Relaxed structures: Fm-3m KCl(110) on R-3m KDyS2(10-14)

4 cells of KCl(110) on 3 of KDyS2(10-14), with [1-10] along [20-2-1]; the film is strained by −2.2% and −3.4% in the plane and +2.1% along its normal. The learned potential PET-MAD placed the film on the substrate, for up to three pairs of terminations. DFT then relaxed up to 6 Å on each side of the interface, with the rest of the substrate held and the rest of the film rigid, and the same atoms of each slab alone.

The interface (36 Cl, 21 Dy, 57 K and 42 S atoms), relaxed in r2SCAN+rVV10:
156
Lattice="0 8.6279 0 -12.0551 0 0 0 0 51.84" pbc="T T F"
K -12.05 5.969 6.538
K -8.031 5.969 6.538
K -4.013 5.969 6.538
S -10.043 8.453 6.533
S -6.025 8.453 6.533
S -2.007 8.453 6.533
Dy -8.037 1.564 6.917
Dy -4.018 1.564 6.917
Dy 0 1.564 6.917
S -10.044 3.482 6.884
S -6.026 3.482 6.884
S -2.008 3.482 6.884
S -8.036 1.685 9.562
S -4.018 1.685 9.562
S 0.001 1.685 9.562
Dy -10.046 3.602 9.633
Dy -6.028 3.602 9.633
Dy -2.01 3.602 9.633
K -10.044 7.853 9.635
K -6.026 7.853 9.635
K -2.007 7.853 9.635
S -8.037 5.452 9.812
S -4.019 5.452 9.812
S 0 5.452 9.812
S -10.046 3.582 12.41
S -6.028 3.582 12.41
S -2.009 3.582 12.41
K -8.037 1.142 12.591
K -4.018 1.142 12.591
K 0 1.142 12.591
Dy -8.037 5.456 12.591
Dy -4.018 5.456 12.591
Dy 0 5.456 12.591
S -10.046 7.329 12.772
S -6.028 7.329 12.772
S -2.009 7.329 12.772
S -8.037 5.454 15.344
S -4.018 5.454 15.344
S 0 5.454 15.344
K -10.046 3.013 15.525
K -6.028 3.013 15.525
K -2.009 3.013 15.525
Dy -10.046 7.327 15.525
Dy -6.028 7.327 15.525
Dy -2.009 7.327 15.525
S -8.037 0.573 15.706
S -4.018 0.573 15.706
S 0 0.573 15.706
S -10.046 7.325 18.278
S -6.028 7.325 18.278
S -2.009 7.325 18.278
Dy -8.037 0.571 18.459
Dy -4.018 0.571 18.459
Dy 0 0.571 18.459
K -8.037 4.885 18.459
K -4.018 4.885 18.459
K 0 4.885 18.459
S -10.046 2.444 18.64
S -6.028 2.444 18.64
S -2.009 2.444 18.64
S -4.018 0.568 21.18
S -12.043 0.566 21.255
S -8.048 0.567 21.254
S -4.017 4.325 21.335
Dy -6.062 2.414 21.372
Dy -1.974 2.413 21.374
K -6.072 6.775 21.352
K -1.964 6.776 21.356
Dy -10.046 2.437 21.495
S -8.044 4.31 21.647
K -10.046 6.765 21.567
S -12.049 4.31 21.651
Dy -4.019 4.465 23.881
K -4.023 0.053 24.144
S -5.903 2.501 24.106
S -2.134 2.501 24.111
S -10.044 2.472 24.304
Dy -7.921 4.371 24.384
Dy -0.113 4.37 24.389
S -5.941 6.194 24.441
K -7.909 0.05 24.549
S -2.097 6.194 24.453
K -0.12 0.049 24.552
S -10.044 6.058 24.819
Cl -7.156 3.841 27.137
Cl -0.856 3.838 27.141
K -4.002 3.276 27.214
K -3.985 7.448 27.226
K -10.033 3.481 27.46
K -10.017 7.715 27.502
Cl -0.98 8.145 27.487
Cl -6.995 8.152 27.478
Cl -3.994 1.302 29.496
Cl -3.996 5.49 29.499
K -7.011 5.845 29.514
K -0.978 5.842 29.52
K -7.007 1.592 29.573
K -0.983 1.591 29.576
Cl -10.022 1.386 29.654
Cl -10.023 5.647 29.692
K -3.994 3.511 31.83
Cl -7 3.652 31.842
Cl -0.988 3.651 31.843
K -3.995 7.83 31.773
Cl -6.999 7.944 31.831
Cl -0.99 7.944 31.833
K -10.021 3.554 31.886
K -10.022 7.877 31.856
Cl -10.022 1.43 34.088
K -7.008 1.43 34.088
Cl -3.994 1.43 34.088
K -0.98 1.43 34.088
Cl -10.022 5.744 34.088
K -7.008 5.744 34.088
Cl -3.994 5.744 34.088
K -0.98 5.744 34.088
K -10.022 3.587 36.34
Cl -7.008 3.587 36.34
K -3.994 3.587 36.34
Cl -0.98 3.587 36.34
K -10.022 7.901 36.34
Cl -7.008 7.901 36.34
K -3.994 7.901 36.34
Cl -0.98 7.901 36.34
Cl -10.022 1.43 38.591
K -7.008 1.43 38.591
Cl -3.994 1.43 38.591
K -0.98 1.43 38.591
Cl -10.022 5.744 38.591
K -7.008 5.744 38.591
Cl -3.994 5.744 38.591
K -0.98 5.744 38.591
K -10.022 3.587 40.842
Cl -7.008 3.587 40.842
K -3.994 3.587 40.842
Cl -0.98 3.587 40.842
K -10.022 7.901 40.842
Cl -7.008 7.901 40.842
K -3.994 7.901 40.842
Cl -0.98 7.901 40.842
Cl -10.017 1.43 43.109
K -7.005 1.433 43.119
Cl -3.989 1.43 43.109
K -0.978 1.433 43.119
Cl -10.017 5.744 43.109
K -7.005 5.747 43.119
Cl -3.989 5.744 43.109
K -0.978 5.747 43.119
K -10.024 3.583 45.26
Cl -7.009 3.591 45.314
K -3.996 3.583 45.26
Cl -0.981 3.591 45.314
K -10.024 7.897 45.26
Cl -7.009 7.905 45.314
K -3.996 7.897 45.26
Cl -0.981 7.905 45.314

The strained slab of Fm-3m KCl(110) alone (36 Cl and 36 K atoms), relaxed in r2SCAN+rVV10:
72
Lattice="0 8.6279 0 -12.0551 0 0 0 0 32" pbc="T T F"
Cl -7.01 3.584 7.028
Cl -0.98 3.587 7.027
Cl -7.01 7.9 7.027
Cl -0.981 7.901 7.031
K -10.023 3.574 7.1
K -3.996 3.577 7.098
K -10.023 7.886 7.1
K -3.996 7.89 7.1
K -7.007 1.426 9.217
K -0.979 1.428 9.218
K -7.009 5.741 9.217
K -0.981 5.739 9.217
Cl -10.021 1.42 9.256
Cl -3.995 1.423 9.255
Cl -10.024 5.733 9.257
Cl -3.997 5.739 9.256
K -10.025 3.576 11.515
Cl -7.011 3.585 11.498
K -3.998 3.577 11.517
Cl -0.986 3.583 11.498
K -10.019 7.892 11.517
Cl -7.005 7.899 11.498
K -3.992 7.894 11.517
Cl -0.98 7.898 11.497
Cl -10.02 1.425 13.747
K -7.006 1.425 13.747
Cl -3.993 1.425 13.747
K -0.979 1.425 13.747
Cl -10.02 5.739 13.747
K -7.006 5.739 13.747
Cl -3.993 5.739 13.747
K -0.979 5.739 13.747
K -10.02 3.582 15.998
Cl -7.006 3.582 15.998
K -3.993 3.582 15.998
Cl -0.979 3.582 15.998
K -10.02 7.896 15.998
Cl -7.006 7.896 15.998
K -3.993 7.896 15.998
Cl -0.979 7.896 15.998
Cl -10.02 1.425 18.25
K -7.006 1.425 18.25
Cl -3.993 1.425 18.25
K -0.979 1.425 18.25
Cl -10.02 5.739 18.25
K -7.006 5.739 18.25
Cl -3.993 5.739 18.25
K -0.979 5.739 18.25
K -10.02 3.582 20.501
Cl -7.006 3.582 20.501
K -3.993 3.582 20.501
Cl -0.979 3.582 20.501
K -10.02 7.896 20.501
Cl -7.006 7.896 20.501
K -3.993 7.896 20.501
Cl -0.979 7.896 20.501
Cl -10.015 1.425 22.768
K -7.004 1.427 22.777
Cl -3.987 1.425 22.768
K -0.976 1.427 22.777
Cl -10.015 5.739 22.768
K -7.004 5.741 22.777
Cl -3.987 5.739 22.768
K -0.976 5.741 22.777
K -10.023 3.577 24.919
K -3.995 3.577 24.919
K -10.023 7.891 24.919
K -3.995 7.891 24.919
Cl -7.007 3.585 24.973
Cl -0.98 3.585 24.973
Cl -7.007 7.899 24.973
Cl -0.98 7.899 24.973
